Relaxed surfaces of Ti7NbN8 (Fm-3m)

Miller indices refer to the conventional cell with roughly a = 8.6 Å. A slab's termination, or an adsorbate's site, needn't be the most stable one. Unless it was free, the lattice is the bulk crystal's, which may come from another functional.

A (100) slab (24 N, 3 Nb and 21 Ti atoms), relaxed in r2SCAN with the first 24 atoms held:
48
Lattice="6.021 0 0 0 6.021 0 0 0 25.4571" pbc="T T F"
N 3.011 3.011 6.038
N 0 0 6.149
N 3.011 0 6.157
N 0 3.011 6.157
Ti 1.512 1.512 6.304
Ti 4.51 1.512 6.304
Ti 1.512 4.51 6.304
Ti 4.51 4.51 6.304
Ti 0 0 8.33
Ti 3.011 0 8.335
N 1.477 1.477 8.296
N 4.544 1.477 8.296
Ti 0 3.011 8.335
Nb 3.011 3.011 8.283
N 1.477 4.544 8.296
N 4.544 4.544 8.296
N 0 0 10.398
N 3.011 0 10.431
Ti 1.505 1.505 10.431
Ti 4.516 1.505 10.431
N 0 3.011 10.431
Ti 1.505 4.516 10.431
Ti 4.516 4.516 10.431
N 3.011 3.011 10.464
N 1.531 1.531 12.53
N 4.49 1.531 12.53
N 1.531 4.49 12.53
N 4.49 4.49 12.53
Nb 0 0 12.589
Ti 3.011 0 12.575
Ti 0 3.011 12.575
Ti 3.011 3.011 12.596
N 0 0 14.744
N 3.011 0 14.686
Ti 1.504 1.504 14.653
Ti 4.517 1.504 14.653
N 0 3.011 14.686
N 3.011 3.011 14.652
Ti 1.504 4.517 14.653
Ti 4.517 4.517 14.653
Ti 0 0 16.686
Ti 3.011 0 16.666
Ti 0 3.011 16.666
Nb 3.011 3.011 16.668
N 1.489 1.489 16.87
N 4.532 1.489 16.87
N 1.489 4.532 16.87
N 4.532 4.532 16.87

A (100) slab with Cl added as an adsorbate (1 Cl, 24 N, 3 Nb and 21 Ti atoms), relaxed in r2SCAN with the first 24 atoms held:
49
Lattice="6.021 0 0 0 6.021 0 0 0 25.4571" pbc="T T F"
N 3.011 3.011 6.038
N 0 0 6.149
N 3.011 0 6.157
N 0 3.011 6.157
Ti 1.512 1.512 6.304
Ti 4.51 1.512 6.304
Ti 1.512 4.51 6.304
Ti 4.51 4.51 6.304
Ti 0 0 8.33
Ti 3.011 0 8.335
N 1.477 1.477 8.296
N 4.544 1.477 8.296
Ti 0 3.011 8.335
Nb 3.011 3.011 8.283
N 1.477 4.544 8.296
N 4.544 4.544 8.296
N 0 0 10.398
N 3.011 0 10.431
Ti 1.505 1.505 10.431
Ti 4.516 1.505 10.431
N 0 3.011 10.431
Ti 1.505 4.516 10.431
Ti 4.516 4.516 10.431
N 3.011 3.011 10.464
N 1.534 1.534 12.529
N 4.487 1.534 12.529
N 1.534 4.487 12.529
N 4.487 4.487 12.529
Nb 0 0 12.59
Ti 3.011 0 12.579
Ti 0 3.011 12.579
Ti 3.011 3.011 12.601
N 0 0 14.737
N 3.011 0 14.694
Ti 1.521 1.521 14.66
Ti 4.501 1.521 14.66
N 0 3.011 14.694
N 3.011 3.011 14.704
Ti 1.521 4.501 14.66
Ti 4.501 4.501 14.66
Ti 0 0 16.669
Ti 3.011 0 16.679
Ti 0 3.011 16.679
N 1.482 1.482 16.809
N 4.539 1.482 16.808
N 1.482 4.539 16.808
N 4.54 4.54 16.807
Nb 3.011 3.011 16.896
Cl 3.012 3.012 19.286

A (100) slab with Cl added as an adsorbate (1 Cl, 24 N, 3 Nb and 21 Ti atoms), relaxed in r2SCAN with the first 24 atoms held:
49
Lattice="6.021 0 0 0 6.021 0 0 0 25.4571" pbc="T T F"
N 3.011 3.011 6.038
N 0 0 6.149
N 3.011 0 6.157
N 0 3.011 6.157
Ti 1.512 1.512 6.304
Ti 4.51 1.512 6.304
Ti 1.512 4.51 6.304
Ti 4.51 4.51 6.304
Ti 0 0 8.33
Ti 3.011 0 8.335
N 1.477 1.477 8.296
N 4.544 1.477 8.296
Ti 0 3.011 8.335
Nb 3.011 3.011 8.283
N 1.477 4.544 8.296
N 4.544 4.544 8.296
N 0 0 10.398
N 3.011 0 10.431
Ti 1.505 1.505 10.431
Ti 4.516 1.505 10.431
N 0 3.011 10.431
Ti 1.505 4.516 10.431
Ti 4.516 4.516 10.431
N 3.011 3.011 10.464
N 1.531 1.533 12.528
N 4.49 1.532 12.528
N 1.531 4.488 12.527
N 4.49 4.488 12.528
Nb 0 -0.001 12.599
Ti 3.01 0 12.568
Ti 0 3.01 12.556
Ti 3.011 3.011 12.614
N 3.01 0 14.694
Ti 1.477 1.525 14.656
Ti 4.544 1.526 14.658
N 0 3.01 14.726
N 3.01 3.01 14.671
Ti 1.477 4.495 14.656
Ti 4.544 4.495 14.657
N 0 0 14.751
Ti 3.009 0 16.656
Ti 6.019 -0.001 16.696
Nb 3.011 3.011 16.688
N 1.506 1.474 16.808
N 4.515 1.474 16.808
N 1.505 4.546 16.808
N 4.516 4.546 16.808
Ti 0.002 3.01 16.922
Cl 0.002 3.007 19.236
